Relaxed point defects in Y3ScO6 (R-3)

Each is one defect in a periodic cell, named by the atoms that it adds and removes. Nearby atoms may have rearranged, and its site needn't be the most stable one. Unless it was free, the lattice is the bulk crystal's, which may come from another functional.

One interstitial Y atom (O48Sc8Y25, atomic moments summing to 0.6 μB), relaxed in r2SCAN:
81
Lattice="0 0 -10.9561 -9.4436 5.4522 -3.652 9.4436 5.4522 -3.652" pbc="T T T"
Sc -0.023 10.889 -18.026
O 0.571 9.416 -16.524
Y -1.678 8.804 -16.189
O 2.99 8.375 -15.446
O -1.218 9.252 -13.998
O 3.954 4.422 -13.868
O 1.029 6.705 -13.414
O 0.586 3.873 -13.326
O -1.588 5.676 -13.344
Y -3.766 6.007 -13.32
Y 2.431 8.485 -13.277
Y 5.574 5.967 -13.182
O 7.854 5.662 -12.892
Y -6.823 5.035 -12.584
Y -1.448 3.618 -12.394
Y 2.289 5.074 -12.398
O -5.65 6.884 -12.423
Y -0.845 7.597 -12.387
O 3.704 6.857 -12.316
O -3.074 7.929 -12.293
O -0.651 1.59 -11.819
O 5.754 4.126 -11.768
O -3.612 4.231 -11.803
O 0.781 8.981 -11.812
O 2.801 2.919 -11.682
Y 9.428 5.45 -11.1
Sc -4.715 8.166 -11.006
Sc 4.694 8.177 -11.011
O -1.154 4.19 -10.303
O -7.448 5.213 -10.332
O 1.843 5.265 -10.225
O -0.736 7.299 -10.175
Y -3.365 4.64 -9.662
O 5.326 6.627 -9.732
O -4.173 6.682 -9.655
O 3.085 8.414 -9.665
Y 6.138 4.524 -9.611
Y 2.375 3.074 -9.534
Y 0.864 8.886 -9.517
O 0.96 1.245 -9.217
Sc 0.017 5.596 -9.178
Y -0.98 2.489 -8.918
O -3.169 2.563 -8.776
O 4.085 4.238 -8.667
Y -6.235 6.361 -8.687
Y 3.251 6.354 -8.738
Y -2.426 7.825 -8.738
O -5.364 4.261 -8.639
O 0.679 3.859 -8.16
Sc -9.369 5.437 -8.19
O -1.057 9.535 -8.199
O 7.485 5.625 -8.113
O -1.885 5.653 -8.149
O 1.129 7.006 -8.036
O -0.835 1.867 -6.72
O 3.636 6.653 -6.565
O -3.048 7.828 -6.636
O -5.92 6.687 -6.519
O 3.084 2.977 -6.094
Y 0.853 3.334 -5.999
O -3.72 3.949 -6.023
O 5.773 4.013 -6.034
Y -2.359 5.68 -6.009
Y 1.469 7.29 -5.88
Y 7.24 5.735 -5.848
Sc 4.82 8.082 -5.522
Y -2.411 2.338 -5.085
Y -5.592 4.89 -5.119
Y 3.879 4.885 -5.087
O -0.653 6.866 -5.117
O -1.038 4.119 -5.007
O 1.636 5.228 -5.023
O 1.113 1.73 -4.476
O -3.968 6.443 -4.497
O -7.719 5.211 -4.426
O 5.506 6.409 -4.388
Sc -0.004 5.398 -3.712
O -5.253 4.331 -3.004
O -2.759 2.407 -2.875
Y 1.358 1.699 -2.19
Sc 4.593 2.686 -1.848

One interstitial Y atom (O108Sc18Y55, charge +3), relaxed in r2SCAN:
181
Lattice="4.7218 -8.1784 10.9561 -9.4436 0 10.9561 -4.7218 -8.1784 -10.9561" pbc="T T T"
Sc -4.719 -8.177 -10.938
Y -4.719 -8.177 -7.762
O -5.8 -9.62 -6.566
O -2.93 -8.392 -6.564
O -5.428 -6.519 -6.565
Sc -4.718 -8.177 -4.972
O -3.972 -9.911 -4.352
O -6.593 -7.957 -4.352
O -3.591 -6.663 -4.352
O -1.62 -10.665 -2.345
O -8.423 -9.616 -2.345
O -4.113 -4.249 -2.344
Y -3.842 -10.391 -2.19
Y -7.074 -7.83 -2.19
Y -3.24 -6.311 -2.19
Y -1.463 -12.728 -1.458
Y -10.288 -8.72 -1.458
Y -2.405 -3.082 -1.458
Y -7.112 -11.253 -1.402
Y -0.859 -8.711 -1.401
Y -6.186 -4.567 -1.402
O -5.73 -9.47 -1.323
O -3.094 -8.406 -1.323
O -5.333 -6.655 -1.323
O -0.615 -14.824 -1.187
O -12.527 -8.407 -1.186
O -1.014 -1.299 -1.186
O -3.611 -12.152 -0.778
O -8.714 -7.149 -0.778
O -1.83 -5.23 -0.778
Sc -4.719 -8.177 -0.006
O -1.129 -12.257 0.678
O -10.047 -9.246 0.678
O -2.98 -3.028 0.678
O -7.556 -11.152 0.766
O -0.724 -9.146 0.766
O -5.877 -4.233 0.766
O -4.121 -9.681 1.318
O -6.32 -7.943 1.317
O -3.715 -6.907 1.317
Y -3.331 -11.722 1.362
Y -8.483 -7.606 1.362
Y -2.342 -5.202 1.362
O -1.574 -16.131 1.547
O -13.18 -6.924 1.547
O 0.596 -1.476 1.547
Sc -9.356 -10.976 1.814
Sc 0.023 -10.794 1.813
Sc -4.824 -2.762 1.814
Y -0.966 -13.841 2.098
Y -11.501 -8.596 2.098
Y -1.691 -2.095 2.098
O -3.12 -13.799 2.292
O -5.341 -12.097 2.343
Y -6.178 -10.017 2.269
Y -2.396 -8.52 2.269
O -10.388 -6.751 2.292
O -1.013 -6.755 2.343
Y -5.583 -5.994 2.269
O -7.803 -5.678 2.343
O -0.65 -3.981 2.292
O -8.677 -12.637 2.89
O 0.682 -12.556 2.885
O -11.212 -10.665 2.885
O -1.857 -10.703 2.869
O -8.337 -9.393 2.869
O 1.123 -9.375 2.89
O -3.963 -4.436 2.869
O -6.602 -2.519 2.89
O -3.628 -1.31 2.885
Sc -4.734 -13.605 3.665
Sc -9.413 -5.45 3.665
Sc -0.01 -5.476 3.665
O -5.843 -9.662 4.421
O -2.87 -8.408 4.421
O -5.443 -6.461 4.421
O -4.083 -15.156 4.95
O -11.08 -5.238 4.95
O 1.007 -4.137 4.95
O -6.341 -13.404 4.987
Y 0.881 -13.057 5.042
O -3.716 -12.342 4.991
Y -11.746 -10.587 5.043
Y -2.335 -10.566 5.041
Y -7.979 -9.047 5.041
O -8.827 -6.963 4.991
O 0.619 -6.968 4.987
O -1.613 -5.226 4.991
Y -3.842 -4.919 5.041
O -8.434 -4.159 4.987
Y -3.292 -0.887 5.042
Y -8.567 -13.09 5.063
Y 1.46 -9.053 5.063
Y -7.05 -2.388 5.063
Sc -4.719 -8.177 5.484
Y -6.182 -15.473 5.904
Y -2.43 -13.942 5.93
Y -5.605 -11.437 5.92
Y -10.855 -7.277 5.93
Y -1.453 -7.315 5.92
Y -7.099 -5.78 5.92
Y 2.331 -5.796 5.904
Y -10.306 -3.262 5.904
Y -0.871 -3.312 5.93
O -10.46 -12.187 5.986
O -1.009 -12.218 5.964
O -7.827 -11.118 5.969
O 1.625 -11.144 5.986
O -10.074 -9.369 5.963
O -0.617 -9.399 5.969
O -5.712 -4.014 5.969
O -3.074 -2.943 5.964
O -5.322 -1.2 5.986
O -3.993 -9.894 6.538
O -6.569 -7.947 6.538
O -3.594 -6.69 6.538
Sc -9.429 -10.885 7.295
Sc -0.018 -10.902 7.295
Sc -4.709 -2.743 7.295
O -5.863 -15.118 8.078
O -2.891 -13.848 8.07
O -5.477 -11.918 8.082
O -1.1 -6.964 8.082
O -10.543 -6.924 8.07
O 1.864 -5.697 8.078
O -7.579 -5.65 8.082
O -0.721 -3.759 8.07
O -10.158 -3.715 8.078
O -8.828 -12.432 8.603
O -1.623 -10.678 8.625
O -8.432 -9.607 8.625
O 1.021 -9.608 8.603
O -4.101 -4.246 8.625
O -6.349 -2.491 8.604
Y -7.984 -14.5 8.72
Y -3.856 -10.355 8.701
Y -7.036 -7.835 8.701
Y 2.389 -7.844 8.72
Y -3.264 -6.341 8.701
Y -8.562 -2.187 8.72
Sc -4.739 -13.607 9.135
Sc -0.006 -5.48 9.135
Sc -9.411 -5.444 9.136
Y -7.124 -11.229 9.573
O -5.733 -9.467 9.638
Y -0.873 -8.734 9.573
O -3.094 -8.411 9.638
O -5.329 -6.653 9.638
Y -6.159 -4.568 9.573
O -6.598 -13.416 10.228
O -3.618 -12.139 10.185
O 0.758 -7.185 10.228
O -8.7 -7.149 10.185
O -1.838 -5.243 10.185
O -8.317 -3.93 10.228
Sc -4.719 -8.177 10.954
O -7.583 -11.117 11.745
O -0.741 -9.187 11.745
O -5.833 -4.227 11.745
Y -3.298 -11.789 12.346
O -4.114 -9.699 12.284
O -6.339 -7.94 12.284
Y -8.557 -7.601 12.347
O -3.703 -6.892 12.283
Y -2.301 -5.141 12.346
Y -7.036 -13.27 12.389
Y 0.85 -7.637 12.389
Y -7.971 -3.624 12.389
Y -6.166 -10.003 13.227
Y -2.414 -8.517 13.227
Y -5.576 -6.011 13.227
O -5.351 -12.116 13.306
O -0.991 -6.755 13.306
O -7.814 -5.66 13.306
O -5.836 -9.665 15.391
O -2.871 -8.401 15.391
O -5.449 -6.465 15.392
Sc -4.719 -8.177 16.452
O -3.988 -9.886 17.519
O -6.564 -7.956 17.519
O -3.604 -6.689 17.519

One interstitial O atom (O49Sc8Y24, charge +2), loosely relaxed in r2SCAN:
81
Lattice="0 0 -10.9561 -9.4436 5.4522 -3.652 9.4436 5.4522 -3.652" pbc="T T T"
O 0.623 9.398 -16.998
Y -1.556 9.178 -16.401
O -0.65 7.13 -15.702
O 2.885 8.404 -15.349
Sc 0.036 5.368 -14.503
O -0.239 8.253 -14.392
O -1.06 9.406 -14.135
O -5.468 4.429 -13.83
O 3.989 4.437 -13.834
O 7.793 5.778 -13.406
O 0.634 3.907 -13.252
O -1.615 5.625 -13.247
Y -3.858 5.968 -13.205
Y 5.551 6.066 -13.243
O 1.043 6.654 -13.186
Y 2.374 8.495 -13.189
Y -1.465 3.548 -12.321
Y -7.121 5.118 -12.33
Y 2.368 5.09 -12.289
O -5.721 6.875 -12.27
O 3.705 6.886 -12.251
O -3.067 7.964 -12.312
Y -0.899 7.496 -12.208
O 5.895 4.247 -11.789
O 2.903 2.928 -11.696
O -3.596 4.178 -11.722
O 0.632 9.155 -11.742
Sc -4.717 8.176 -10.964
Sc 4.696 8.175 -10.948
O -1.116 3.939 -10.168
O -7.607 5.221 -10.152
O 1.846 5.212 -10.146
O -0.733 7.12 -10.115
O -4.102 6.636 -9.675
O 1.005 1.293 -9.623
Y -3.272 4.543 -9.556
Y 6.096 4.568 -9.599
O 5.329 6.658 -9.623
O 3.074 8.395 -9.622
Y 2.391 3.045 -9.537
Y 0.859 8.704 -9.525
Sc 0.002 5.416 -9.074
Y -0.879 2.186 -8.682
Y -6.135 6.33 -8.709
Y 3.255 6.33 -8.688
Y -2.416 7.797 -8.726
O -3.105 2.501 -8.584
O -5.353 4.235 -8.617
O 4.125 4.24 -8.649
O -1.029 9.574 -8.535
O 7.591 5.583 -8.155
O 0.734 3.722 -8.05
O -1.868 5.639 -8.035
O 1.108 6.934 -8.026
O -2.898 7.891 -6.576
O -0.709 1.709 -6.506
O -5.818 6.689 -6.544
O 3.596 6.687 -6.528
O 3.098 2.962 -5.995
O -3.73 4.007 -5.96
O 5.726 3.997 -5.986
Y 0.883 3.305 -5.914
Y -2.409 5.722 -5.894
Y 7.116 5.746 -5.932
Y 1.535 7.336 -5.892
Sc -4.742 8.164 -5.477
Sc 0.085 0.088 -5.389
Y -2.398 2.367 -5.06
O -1.014 4.233 -4.98
Y -5.616 4.894 -5.029
Y 3.847 4.901 -5.044
O -7.821 5.228 -5.017
O 1.584 5.273 -4.968
O 1.134 1.503 -4.413
O 5.458 6.449 -4.449
O -3.998 6.453 -4.411
O -2.861 2.459 -2.909
Y 1.494 1.855 -2.26
Sc -4.705 2.717 -1.831
O -0.59 1.491 -1.404
Sc 0.053 0.065 -0.05

One interstitial O atom (O49Sc8Y24, charge +1, atomic moments summing to 0.9 μB), loosely relaxed in r2SCAN:
81
Lattice="0 0 -10.9561 -9.4436 5.4522 -3.652 9.4436 5.4522 -3.652" pbc="T T T"
O 0.627 9.376 -16.922
Sc -4.687 8.164 -16.405
Sc 4.574 8.19 -16.213
Y -1.428 9.049 -15.966
O 2.803 8.404 -15.302
Sc -9.412 5.434 -14.589
O 4.055 4.441 -13.824
O -1.087 9.396 -13.799
O -5.468 4.435 -13.746
O 7.861 5.673 -13.271
O 0.669 3.924 -13.238
O -1.596 5.639 -13.239
Y -3.826 5.964 -13.157
Y 5.65 5.989 -13.182
O 1.018 6.719 -13.248
Y 2.368 8.512 -13.151
Y -7.145 5.146 -12.309
Y 2.384 5.116 -12.33
O 3.744 6.897 -12.323
Y -0.852 7.61 -12.32
Y -1.297 3.665 -12.182
O -5.711 6.874 -12.227
O -3.074 7.919 -12.248
O 2.919 2.951 -11.702
O -3.53 4.125 -11.693
O 5.876 4.202 -11.705
O 0.737 9.183 -11.673
Sc 4.695 8.165 -10.961
Sc -4.684 8.154 -10.919
O 1.908 5.243 -10.156
O -0.696 7.141 -10.153
O -1.058 3.975 -10.09
O -7.576 5.226 -10.145
O 1.05 1.302 -9.659
O 5.338 6.602 -9.726
O -4.062 6.63 -9.605
O 3.124 8.389 -9.602
Y 2.456 3.073 -9.539
Y 6.191 4.533 -9.544
Y -3.228 4.558 -9.486
Y 0.907 8.699 -9.523
Sc -9.405 5.43 -9.09
Sc 0.062 5.459 -9.057
Y -0.802 2.17 -8.709
Y -6.139 6.314 -8.661
Y -2.362 7.81 -8.664
O -5.315 4.227 -8.635
O 4.147 4.242 -8.562
Y 3.322 6.329 -8.642
O -0.987 9.609 -8.625
O -3.033 2.488 -8.537
O 7.588 5.713 -8.08
O 0.805 3.727 -8.044
O -1.807 5.67 -8.024
O 1.155 6.939 -8.028
O -0.627 1.661 -6.582
O -5.801 6.659 -6.499
O -2.836 7.943 -6.504
O 3.573 6.68 -6.444
O -3.704 4.022 -6.018
O 5.78 4.001 -5.951
O 3.155 2.937 -5.93
Y 0.943 3.255 -5.888
Y 7.181 5.714 -5.901
Y -2.31 5.785 -5.868
Y 1.432 7.272 -5.869
Y -2.317 2.346 -5.34
O -0.97 4.14 -5.026
Y -5.564 4.885 -4.996
Y 3.888 4.885 -5.024
O -7.794 5.209 -4.95
O 1.656 5.197 -4.921
O -0.603 6.955 -4.914
O 1.15 1.478 -4.385
O -3.968 6.434 -4.362
O 5.541 6.499 -4.439
Sc 0.02 5.415 -3.626
O -3.67 2.48 -3.396
O -2.36 2.671 -3.056
Y 1.499 1.829 -2.23
O -0.613 1.523 -1.308

One interstitial O atom (O109Sc18Y54, charge -2), relaxed in r2SCAN:
181
Lattice="4.7218 -8.1784 10.9561 -9.4436 0 10.9561 -4.7218 -8.1784 -10.9561" pbc="T T T"
O -4.721 -8.177 -7.873
Sc -4.721 -8.177 -5.802
O -3.977 -9.927 -4.461
O -6.609 -7.946 -4.461
O -3.578 -6.658 -4.462
O -1.619 -10.684 -2.346
Y -3.851 -10.35 -2.298
O -8.443 -9.61 -2.346
Y -7.039 -7.844 -2.298
Y -3.274 -6.336 -2.298
O -4.101 -4.237 -2.346
Y -1.449 -12.76 -1.412
Y -7.13 -11.23 -1.401
Y -10.326 -8.72 -1.412
Y -0.873 -8.736 -1.401
Y -6.161 -4.565 -1.401
Y -2.389 -3.052 -1.412
O -5.734 -9.465 -1.336
O -3.1 -8.409 -1.336
O -5.331 -6.656 -1.337
O -3.598 -12.142 -0.773
O -8.717 -7.167 -0.773
O -1.849 -5.222 -0.773
Sc -4.721 -8.177 -0.018
O -1.107 -12.404 0.737
O -10.19 -9.194 0.737
O -2.868 -2.933 0.737
O -7.606 -11.118 0.76
O -0.732 -9.204 0.76
O -5.826 -4.209 0.76
O -4.097 -9.702 1.306
O -6.355 -7.955 1.306
O -3.713 -6.873 1.306
Y -3.229 -11.815 1.394
Y -8.618 -7.65 1.394
Y -2.317 -5.066 1.393
Sc -0.005 -10.964 1.813
Sc -9.493 -10.868 1.813
Sc -4.666 -2.699 1.813
Y -6.174 -10.03 2.229
Y -2.39 -8.509 2.229
Y -5.6 -5.992 2.229
Y -0.795 -14.386 2.302
O -3.064 -13.9 2.33
O -5.326 -12.118 2.305
Y -12.062 -8.473 2.301
O -10.506 -6.751 2.33
O -1.006 -6.73 2.305
O -7.832 -5.683 2.305
O -0.594 -3.88 2.33
Y -1.307 -1.672 2.302
O 0.757 -12.683 2.861
O -8.734 -12.605 2.875
O -11.363 -10.668 2.861
O -1.838 -10.679 2.875
O -8.33 -9.423 2.875
O 1.119 -9.438 2.875
O -3.996 -4.428 2.875
O -6.55 -2.488 2.875
O -3.558 -1.18 2.861
Sc -4.706 -13.648 3.626
Sc -9.467 -5.455 3.626
Sc 0.009 -5.428 3.626
O -5.831 -9.669 4.392
O -2.874 -8.392 4.392
O -5.459 -6.47 4.392
O -0.808 -14.438 4.534
O -12.1 -8.436 4.533
O -1.256 -1.656 4.534
O -6.342 -13.4 4.944
O -3.721 -12.32 4.938
O -8.81 -6.972 4.938
O 0.612 -6.969 4.944
O -1.633 -5.239 4.938
O -8.435 -4.162 4.943
O -4.129 -15.152 4.965
Y -8.563 -13.09 5.027
Y -2.323 -10.561 5.034
Y -7.985 -9.062 5.033
Y 1.454 -9.048 5.027
O -11.059 -5.203 4.965
Y -3.856 -4.908 5.034
O 1.023 -4.176 4.965
Y -7.055 -2.393 5.027
Y 0.856 -13.054 5.073
Y -11.733 -10.569 5.073
Y -3.286 -0.909 5.074
Sc -4.721 -8.177 5.455
Y -6.175 -15.476 5.888
Y -2.418 -13.948 5.922
Y -5.584 -11.447 5.88
Y -10.87 -7.286 5.921
Y -1.458 -7.29 5.88
Y -7.121 -5.795 5.88
Y 2.327 -5.786 5.888
Y -10.316 -3.269 5.888
Y -0.875 -3.297 5.921
O -10.425 -12.215 5.991
O -1.038 -12.135 6.029
O -7.802 -11.142 5.969
O 1.628 -11.097 5.991
O -9.99 -9.388 6.029
O -0.613 -9.362 5.969
O -5.749 -4.027 5.97
O -3.135 -3.008 6.029
O -5.367 -1.219 5.991
O -3.983 -9.88 6.521
O -6.566 -7.965 6.521
O -3.616 -6.686 6.521
Sc -9.417 -10.91 7.306
Sc -0.007 -10.877 7.306
Sc -4.74 -2.744 7.306
O -5.804 -15.094 8.035
O -5.428 -11.905 8.041
O -1.139 -6.925 8.04
O -7.597 -5.701 8.04
O 1.811 -5.656 8.035
O -10.17 -3.781 8.035
O -2.851 -13.84 8.097
O -10.561 -6.966 8.096
O -0.752 -3.725 8.096
O -8.806 -12.409 8.634
O -1.626 -10.663 8.633
O -8.422 -9.615 8.633
O 0.986 -9.598 8.634
O -4.116 -4.253 8.633
O -6.344 -2.524 8.634
Y -7.965 -14.488 8.667
Y -3.842 -10.359 8.685
Y -7.051 -7.847 8.685
Y 2.366 -7.831 8.666
Y -3.271 -6.324 8.685
Y -8.565 -2.212 8.667
Sc -4.701 -13.627 9.123
Sc -9.452 -5.47 9.122
Sc -0.012 -5.434 9.122
O -10.061 -14.832 9.462
Y -7.095 -11.237 9.547
O 3.712 -9.474 9.462
Y -0.885 -8.702 9.547
Y -6.185 -4.592 9.546
O -7.815 -0.225 9.462
O -5.718 -9.468 9.622
O -3.105 -8.395 9.621
O -5.341 -6.668 9.621
O -6.526 -13.374 10.147
O 0.682 -7.141 10.147
O -8.32 -4.016 10.147
O -3.592 -12.121 10.188
O -8.702 -7.183 10.188
O -1.87 -5.226 10.188
Sc -4.721 -8.177 10.948
O -7.59 -11.122 11.702
O -0.737 -9.188 11.702
O -5.838 -4.22 11.702
O -8.397 -14.992 11.961
O 3.019 -7.953 11.961
O -8.786 -1.586 11.961
Y -7.044 -13.298 12.299
Y -3.248 -11.777 12.35
O -4.1 -9.694 12.264
O -6.346 -7.956 12.264
Y -8.576 -7.653 12.35
Y 0.875 -7.628 12.299
O -3.718 -6.88 12.264
Y -2.34 -5.101 12.35
Y -7.995 -3.605 12.299
Y -6.177 -10.031 13.194
Y -2.388 -8.51 13.194
Y -5.599 -5.989 13.194
O -5.323 -12.103 13.263
O -1.021 -6.735 13.262
O -7.82 -5.693 13.263
O -5.838 -9.665 15.351
O -2.874 -8.401 15.351
O -5.451 -6.466 15.351
Sc -4.721 -8.177 16.417
O -3.988 -9.9 17.46
O -6.58 -7.95 17.46
O -3.595 -6.681 17.46
Sc -4.721 -8.177 21.757

One interstitial O atom (O109Sc18Y54), loosely relaxed in r2SCAN:
181
Lattice="4.7218 -8.1784 10.9561 -9.4436 0 10.9561 -4.7218 -8.1784 -10.9561" pbc="T T T"
O -3.74 -8.907 -7.026
O -5.474 -6.459 -6.496
Sc -4.848 -8.182 -5.393
O -3.978 -9.859 -4.419
O -6.633 -7.957 -4.397
O -3.581 -6.74 -4.416
O -1.628 -10.681 -2.311
Y -3.85 -10.359 -2.257
O -8.439 -9.615 -2.337
O -4.11 -4.252 -2.33
Y -7.063 -7.837 -2.23
Y -3.275 -6.331 -2.232
O -0.636 -14.839 -1.351
Y -1.462 -12.756 -1.387
Y -7.118 -11.243 -1.404
Y -10.319 -8.718 -1.438
Y -0.87 -8.737 -1.365
Y -6.183 -4.569 -1.394
Y -2.403 -3.057 -1.388
O -1.031 -1.282 -1.365
O -5.734 -9.467 -1.322
O -12.544 -8.399 -1.325
O -3.098 -8.407 -1.31
O -5.34 -6.659 -1.314
O -3.609 -12.142 -0.759
O -8.718 -7.163 -0.776
O -1.858 -5.221 -0.748
Sc -4.72 -8.184 0.007
O -10.146 -9.218 0.71
O -1.117 -12.41 0.781
O -7.581 -11.135 0.759
O -0.734 -9.202 0.787
O -5.84 -4.218 0.767
O -2.861 -2.938 0.781
O -4.106 -9.702 1.327
O -6.343 -7.954 1.32
O -3.714 -6.885 1.324
Y -3.265 -11.791 1.405
Y -8.565 -7.641 1.384
Y -2.328 -5.108 1.412
Sc -9.432 -10.922 1.807
Sc -0.003 -10.918 1.843
Sc -4.721 -2.724 1.826
Y -11.826 -8.543 2.084
Y -0.869 -14.191 2.277
O -3.096 -13.865 2.342
O -5.338 -12.116 2.328
Y -6.177 -10.032 2.254
Y -2.398 -8.515 2.262
O -10.441 -6.74 2.262
O -1.012 -6.744 2.338
Y -5.595 -5.995 2.258
O -7.82 -5.685 2.334
O -0.614 -3.927 2.347
Y -1.434 -1.835 2.284
O -11.269 -10.694 2.838
O -8.706 -12.625 2.879
O 0.732 -12.636 2.907
O -1.853 -10.686 2.895
O -8.328 -9.421 2.878
O 1.116 -9.425 2.896
O -3.995 -4.437 2.892
O -6.572 -2.505 2.891
O -3.623 -1.231 2.881
Sc -4.733 -13.635 3.649
Sc -9.458 -5.466 3.64
Sc -0.001 -5.45 3.657
O -11.883 -8.259 4.306
O -5.844 -9.673 4.417
O -2.878 -8.403 4.422
O -5.458 -6.472 4.418
O -1.264 -1.534 4.479
O -4.131 -15.15 4.976
O -6.357 -13.399 4.97
Y -8.581 -13.082 5.044
O -3.726 -12.336 4.972
Y -11.765 -10.545 5.004
Y -7.994 -9.065 5.042
O -8.819 -6.971 4.975
O 0.611 -6.969 4.977
O -11.059 -5.231 4.996
O -1.629 -5.226 4.975
O -8.445 -4.166 4.966
O 1.005 -4.143 4.966
Y 0.871 -13.107 5.071
Y -2.332 -10.568 5.054
Y 1.449 -9.059 5.053
Y -3.857 -4.917 5.055
Y -7.069 -2.394 5.052
Y -3.334 -0.902 5.053
Sc -4.728 -8.182 5.481
Y -6.198 -15.473 5.904
Y -2.429 -13.955 5.916
Y -5.604 -11.446 5.91
Y -1.459 -7.299 5.907
Y -7.117 -5.791 5.906
Y 2.321 -5.773 5.901
Y -10.317 -3.27 5.915
Y -0.888 -3.273 5.909
O -10.464 -12.176 5.96
O -1.018 -12.202 5.992
O -7.829 -11.13 5.985
O 1.619 -11.138 5.986
O -10.051 -9.367 6.023
O -0.62 -9.386 5.986
Y -10.807 -7.246 6.021
O -5.745 -4.024 5.981
O -3.127 -2.981 6.01
O -5.379 -1.213 6.009
O -3.996 -9.893 6.541
O -6.577 -7.964 6.539
O -3.611 -6.694 6.542
Sc -9.458 -10.903 7.309
Sc -0.007 -10.908 7.306
Sc -4.738 -2.744 7.312
O -5.846 -15.108 8.06
O -2.879 -13.848 8.08
O -5.461 -11.915 8.071
O -10.556 -6.938 8.138
O -1.121 -6.944 8.069
O -7.609 -5.687 8.07
O 1.838 -5.663 8.063
O -10.18 -3.753 8.08
O -0.73 -3.734 8.073
O -8.839 -12.424 8.627
O -1.631 -10.68 8.627
O -8.442 -9.615 8.638
O 0.994 -9.614 8.624
O -4.114 -4.254 8.634
O -6.355 -2.51 8.631
Y -7.998 -14.507 8.7
Y -3.856 -10.365 8.703
Y -7.056 -7.848 8.703
Y 2.373 -7.838 8.677
Y -3.272 -6.337 8.703
Y -8.578 -2.189 8.714
Sc -4.732 -13.624 9.131
Sc -0.004 -5.451 9.13
Sc -9.44 -5.449 9.168
Y -7.126 -11.242 9.563
O -5.736 -9.476 9.638
Y -0.879 -8.722 9.56
O -3.104 -8.41 9.635
O -5.342 -6.671 9.632
Y -6.18 -4.587 9.559
O -6.579 -13.404 10.185
O -3.611 -12.141 10.197
O -8.706 -7.172 10.213
O 0.728 -7.165 10.189
O -1.853 -5.233 10.184
O -8.32 -3.979 10.191
Sc 4.681 -8.18 10.926
Sc -4.727 -8.186 10.959
O -7.603 -11.13 11.728
O -0.738 -9.195 11.718
O -5.833 -4.24 11.713
O -8.843 -1.568 12.137
O -8.45 -15.062 12.235
Y -7.058 -13.298 12.345
O -4.11 -9.705 12.28
O -6.346 -7.961 12.285
O 3.097 -7.956 12.29
O -3.713 -6.893 12.273
Y -2.326 -5.123 12.346
Y -7.99 -3.624 12.35
Y -3.268 -11.787 12.361
Y -8.571 -7.644 12.371
Y 0.869 -7.641 12.353
Y -6.179 -10.033 13.217
Y -2.398 -8.521 13.21
Y -5.593 -6.003 13.209
O -5.343 -12.116 13.292
O -1.012 -6.75 13.283
O -7.82 -5.691 13.296
O -5.844 -9.672 15.379
O -2.886 -8.403 15.371
O -5.459 -6.46 15.373
Sc -4.733 -8.176 16.434
O -4.002 -9.89 17.502
O -6.583 -7.947 17.482
O -3.617 -6.682 17.492

One Y vacancy (O48Sc8Y23, charge -1), loosely relaxed in r2SCAN:
79
Lattice="0 0 -10.9561 -9.4436 5.4522 -3.652 9.4436 5.4522 -3.652" pbc="T T T"
O 0.622 9.386 -16.901
Y -1.465 9.077 -16.011
O 2.899 8.399 -15.352
Sc -0.005 5.509 -14.591
O -5.405 4.442 -13.797
O 3.997 4.455 -13.838
O -1.13 9.429 -13.825
O 7.69 5.407 -13.556
O 0.647 3.93 -13.335
O 1.007 6.772 -13.285
O -1.6 5.694 -13.247
Y -3.828 5.996 -13.164
Y 5.681 6.061 -13.205
Y 2.403 8.544 -13.195
Sc 4.754 2.754 -12.773
Sc -4.699 2.726 -12.749
Y -1.428 3.563 -12.418
Y 2.353 5.154 -12.357
Y -0.872 7.679 -12.359
Y -7.107 5.138 -12.341
O -5.71 6.894 -12.254
O 3.668 6.905 -12.254
O -3.105 7.964 -12.247
O 2.909 3.009 -11.703
O -3.494 4.192 -11.652
O 5.836 4.223 -11.695
O 0.747 9.188 -11.72
Sc 4.726 8.172 -10.971
Sc -0.028 0.05 -10.885
O -0.91 4.017 -10.209
O -7.584 5.258 -10.157
O 1.877 5.284 -10.165
O -0.752 7.205 -10.212
O 1.302 1.167 -9.897
Y 2.316 3.026 -9.635
O 5.33 6.647 -9.63
O -4.105 6.655 -9.611
O 3.117 8.409 -9.589
Y 0.899 8.781 -9.568
Y -3.2 4.504 -9.456
Y 6.155 4.569 -9.542
Sc 0.008 5.645 -9.172
O 0.004 3.563 -9.099
Y -6.143 6.325 -8.666
Y 3.298 6.348 -8.694
Y -2.415 7.879 -8.685
O -0.983 9.6 -8.703
O -3.218 2.516 -8.65
O 4.055 4.234 -8.611
O -5.345 4.275 -8.589
O -1.805 5.722 -8.063
O 7.555 5.635 -8.034
O 1.128 6.937 -8.038
Sc 4.683 2.723 -7.299
O -5.796 6.694 -6.493
O 3.604 6.708 -6.523
O -2.889 7.924 -6.526
O -0.656 1.746 -6.306
O 3.01 2.958 -6.025
O -3.709 4.035 -5.987
O 5.685 4.019 -5.951
Y -2.33 5.788 -5.895
Y 7.122 5.769 -5.867
Y 1.464 7.332 -5.874
Y 0.813 3.154 -5.644
Sc -0.025 0.018 -5.477
Y -2.401 2.366 -5.082
Y -5.576 4.903 -5.015
Y 3.837 4.927 -5.035
O -7.8 5.197 -5.02
O 1.604 5.238 -4.971
O -0.617 6.977 -4.977
O -1.04 4.179 -4.883
O -3.965 6.475 -4.37
O 5.427 6.479 -4.428
O 1.175 1.465 -4.3
O -2.854 2.509 -2.883
Y 1.504 1.824 -2.149
O -0.601 1.526 -1.356
